Relaxed structures from a DFT study of these cases:
- solid Hf(C12H14NO)2(NMe2)2 (C12H14NO has SMILES CC([O-])=CC(C)=Nc1ccc(C)cc1); molecular crystal, 4 formula units per primitive cell
- gaseous Hf(C12H14NO)2(NMe2)2 (C12H14NO has SMILES CC([O-])=CC(C)=Nc1ccc(C)cc1); 4 formula units per primitive cell

They can include metastable forms, forms that only their symmetry keeps from distorting, and reference structures, such as a clean host or a free molecule. Many lattices were held, and may come from another functional.

The crystal (HfC28H40N4O2), relaxed in rev-vdW-DF2 with the lattice free:
{"group": "P2_1/c", "cell": {"a": 18.052, "b": 8.916, "c": 16.937, "beta": 97.4}, "sites": [["C", "4e", 0.0237, 0.2078, 0.4571], ["C", "4e", 0.0457, 0.1364, 0.0827], ["C", "4e", 0.0671, 0.2448, 0.5366], ["C", "4e", 0.0822, 0.7239, 0.243], ["C", "4e", 0.0848, 0.1021, 0.1569], ["C", "4e", 0.0916, 0.5971, 0.848], ["C", "4e", 0.1302, 0.1612, 0.5675], ["C", "4e", 0.1473, 0.1866, 0.1874], ["C", "4e", 0.1482, 0.1088, 0.8129], ["C", "4e", 0.1701, 0.195, 0.6414], ["C", "4e", 0.1772, 0.6556, 0.5037], ["C", "4e", 0.1897, 0.2439, 0.3221], ["C", "4e", 0.2272, 0.5989, 0.575], ["C", "4e", 0.2296, 0.2166, 0.3992], ["C", "4e", 0.2694, 0.089, 0.4231], ["C", "4e", 0.2917, 0.5188, 0.5683], ["C", "4e", 0.311, 0.0745, 0.5052], ["C", "4e", 0.3277, 0.6396, 0.3544], ["C", "4e", 0.3375, 0.6391, 0.2154], ["C", "4e", 0.343, 0.0352, 0.1334], ["C", "4e", 0.3834, 0.221, 0.2973], ["C", "4e", 0.3876, 0.0739, 0.2695], ["C", "4e", 0.413, 0.1112, 0.1131], ["C", "4e", 0.4344, 0.2279, 0.8605], ["C", "4e", 0.4439, 0.5209, 0.8059], ["C", "4e", 0.4538, 0.7352, 0.0348], ["C", "4e", 0.4909, 0.1789, 0.3976], ["C", "4e", 0.4946, 0.0318, 0.3688], ["H", "4e", 0.0035, 0.5696, 0.4394], ["H", "4e", 0.0053, 0.5988, 0.0419], ["H", "4e", 0.0191, 0.7069, 0.5613], ["H", "4e", 0.0317, 0.7193, 0.7116], ["H", "4e", 0.0427, 0.5311, 0.8196], ["H", "4e", 0.0606, 0.1993, 0.4103], ["H", "4e", 0.0609, 0.6367, 0.2809], ["H", "4e", 0.0674, 0.0092, 0.1922], ["H", "4e", 0.0689, 0.6791, 0.8879], ["H", "4e", 0.0976, 0.117, 0.7694], ["H", "4e", 0.111, 0.6681, 0.1975], ["H", "4e", 0.1227, 0.5987, 0.5009], ["H", "4e", 0.1283, 0.5191, 0.8852], ["H", "4e", 0.1327, 0.0727, 0.8707], ["H", "4e", 0.1486, 0.0681, 0.5326], ["H", "4e", 0.1666, 0.7236, 0.0109], ["H", "4e", 0.1833, 0.0191, 0.7922], ["H", "4e", 0.2, 0.6378, 0.4473], ["H", "4e", 0.2193, 0.1287, 0.6641], ["H", "4e", 0.2272, 0.1957, 0.9437], ["H", "4e", 0.2967, 0.5323, 0.0324], ["H", "4e", 0.2993, 0.1684, 0.5437], ["H", "4e", 0.3059, 0.0015, 0.0086], ["H", "4e", 0.3065, 0.7015, 0.4031], ["H", "4e", 0.3103, 0.52, 0.3578], ["H", "4e", 0.3205, 0.6944, 0.1578], ["H", "4e", 0.3237, 0.5176, 0.2078], ["H", "4e", 0.3388, 0.2056, 0.77], ["H", "4e", 0.3714, 0.071, 0.5005], ["H", "4e", 0.3899, 0.6413, 0.3665], ["H", "4e", 0.3984, 0.7456, 0.5541], ["H", "4e", 0.3996, 0.645, 0.2277], ["H", "4e", 0.4121, 0.1222, 0.0484], ["H", "4e", 0.4194, 0.2234, 0.1405], ["H", "4e", 0.4294, 0.1129, 0.8819], ["H", "4e", 0.4456, 0.6549, 0.9849], ["H", "4e", 0.4471, 0.6363, 0.7846], ["H", "4e", 0.4615, 0.0434, 0.6037], ["H", "4e", 0.4629, 0.0465, 0.1375], ["H", "4e", 0.472, 0.6574, 0.5116], ["Hf", "4e", 0.2354, 0.6, 0.7638], ["N", "4e", 0.1311, 0.671, 0.7896], ["N", "4e", 0.1875, 0.1467, 0.2626], ["N", "4e", 0.3016, 0.7072, 0.2782], ["N", "4e", 0.3321, 0.0185, 0.2086], ["O", "4e", 0.2056, 0.6319, 0.6437], ["O", "4e", 0.2738, 0.5269, 0.8764]]}

A free molecule (28 C, 40 H, 1 Hf, 4 N and 2 O atoms), relaxed in rev-vdW-DF2:
75
pbc="F F F"
H 1.524 -0.804 2.415
H 3.292 -0.643 -1.498
H -3.635 0.557 -0.165
H -0.492 1.066 2.72
H 2.89 -2.806 2.957
H 4.674 -2.64 -0.957
H -4.738 2.624 0.671
H -1.579 3.139 3.549
H 1.445 3.837 0.776
H -0.96 -3.713 1.649
H -0.918 4.497 -1.678
H -0.341 5.106 -0.09
H -1.846 4.135 -0.211
H 0.381 -5.096 0.291
H 0.284 -4.66 -1.448
H 1.7 -4.171 -0.499
H 4.261 -4.692 2.144
H 5.727 -3.763 1.772
H 4.922 -4.685 0.489
H -4.543 4.058 3.58
H -4.57 4.724 1.935
H -3.176 5.029 3.003
H 2.957 1.513 2.423
H 3.371 2.975 1.492
H 3.953 1.36 0.973
H -3.251 -1.189 2.549
H -1.77 -1.196 3.509
H -2.467 -2.745 2.971
H 0.826 -0.34 -4.998
H 0.297 -1.599 -3.841
H 2.04 -1.276 -4.08
H 1.702 1.794 -4.119
H 2.965 0.907 -3.23
H 1.863 2.006 -2.352
H -2.684 -0.139 -4.311
H -1.779 1.217 -3.575
H -3.474 0.907 -3.098
H -3.12 -2.157 -2.955
H -3.965 -1.158 -1.746
H -2.591 -2.187 -1.248
O -0.578 1.948 -1.044
O 0.165 -2.055 -0.988
C 2.238 -1.195 1.685
C 3.231 -1.108 -0.512
C -3.205 1.114 0.67
C -1.44 1.399 2.29
C 3.002 -2.324 1.981
C 3.995 -2.233 -0.203
C -3.811 2.28 1.139
C -2.051 2.565 2.745
C 1.087 2.911 0.325
C -0.823 -2.844 1.006
C 2.353 -0.57 0.438
C -2.017 0.655 1.252
C -0.069 2.98 -0.431
C -0.047 -3.01 -0.127
C 3.898 -2.86 1.047
C -3.25 3.025 2.184
C 1.858 1.736 0.57
C -1.462 -1.635 1.412
N 1.527 0.543 0.1
N -1.364 -0.502 0.733
N 0.978 0.182 -2.942
N -2.032 -0.451 -2.311
C -0.825 4.265 -0.605
C 0.61 -4.321 -0.452
C 4.741 -4.064 1.379
C -3.917 4.275 2.698
C 3.106 1.914 1.406
C -2.287 -1.703 2.678
C 1.036 -0.8 -4.008
C 1.912 1.265 -3.164
C -2.51 0.421 -3.367
C -2.96 -1.531 -2.05
Hf -0.263 -0.068 -1.303

A free molecule (28 C, 40 H, 1 Hf, 4 N and 2 O atoms), relaxed in rev-vdW-DF2:
75
pbc="F F F"
H -0.349 -3.451 1.208
H 2.68 -1.071 -0.698
H 1.623 0.851 -2.336
H -1.016 3.521 -0.245
H 1.4 -4.605 2.549
H 4.429 -2.209 0.649
H 1.017 1.93 -4.49
H -1.616 4.616 -2.397
H -1.175 -1.506 -3.712
H 3.201 1.402 2.283
H -2.706 1.565 -3.281
H -3.953 0.377 -2.86
H -2.857 0.058 -4.245
H 3.036 -0.067 4.119
H 1.345 -0.244 4.699
H 2.076 -1.533 3.725
H 3.838 -5.189 2.787
H 4.211 -3.616 3.516
H 5.081 -4.138 2.06
H -1.656 3.485 -5.318
H 0.039 3.876 -5.671
H -0.986 5.043 -4.798
H 0.201 -3.241 -3.449
H 0.736 -3.807 -1.834
H 1.685 -2.597 -2.702
H 2.23 3.655 -0.257
H 3.28 2.343 -0.799
H 3.531 3.05 0.817
H -2.677 -3.485 0.854
H -2.719 -2.319 -0.501
H -4.096 -2.43 0.634
H -2.275 -0.816 3.399
H -2.365 -2.589 3.184
H -3.824 -1.587 2.939
H -3.605 2.895 1.027
H -3.93 1.984 2.529
H -3.899 1.133 0.955
H -1.796 2.732 3.521
H -1.457 3.697 2.062
H -0.277 2.473 2.613
O -2.005 0.296 -1.059
O 0.307 -0.209 2.256
C 0.705 -3.198 1.078
C 2.404 -1.862 0.006
C 0.923 1.691 -2.352
C -0.56 3.191 -1.18
C 1.691 -3.832 1.832
C 3.381 -2.498 0.77
C 0.574 2.296 -3.559
C -0.897 3.792 -2.392
C -1.112 -1.176 -2.675
C 2.225 1.119 1.89
C 1.056 -2.21 0.148
C 0.363 2.137 -1.149
C -1.966 -0.163 -2.279
C 1.499 0.187 2.608
C 3.045 -3.494 1.697
C -0.342 3.355 -3.603
C -0.152 -1.831 -1.849
C 1.813 1.746 0.677
N 0.041 -1.516 -0.577
N 0.66 1.48 0.083
N -2.375 -1.441 1.388
N -1.999 1.665 1.697
C -2.923 0.486 -3.237
C 2.036 -0.44 3.863
C 4.098 -4.146 2.554
C -0.752 3.974 -4.913
C 0.655 -2.934 -2.499
C 2.768 2.759 0.085
C -2.987 -2.456 0.558
C -2.723 -1.614 2.785
C -3.417 1.928 1.545
C -1.353 2.678 2.502
Hf -1.085 0.056 0.765
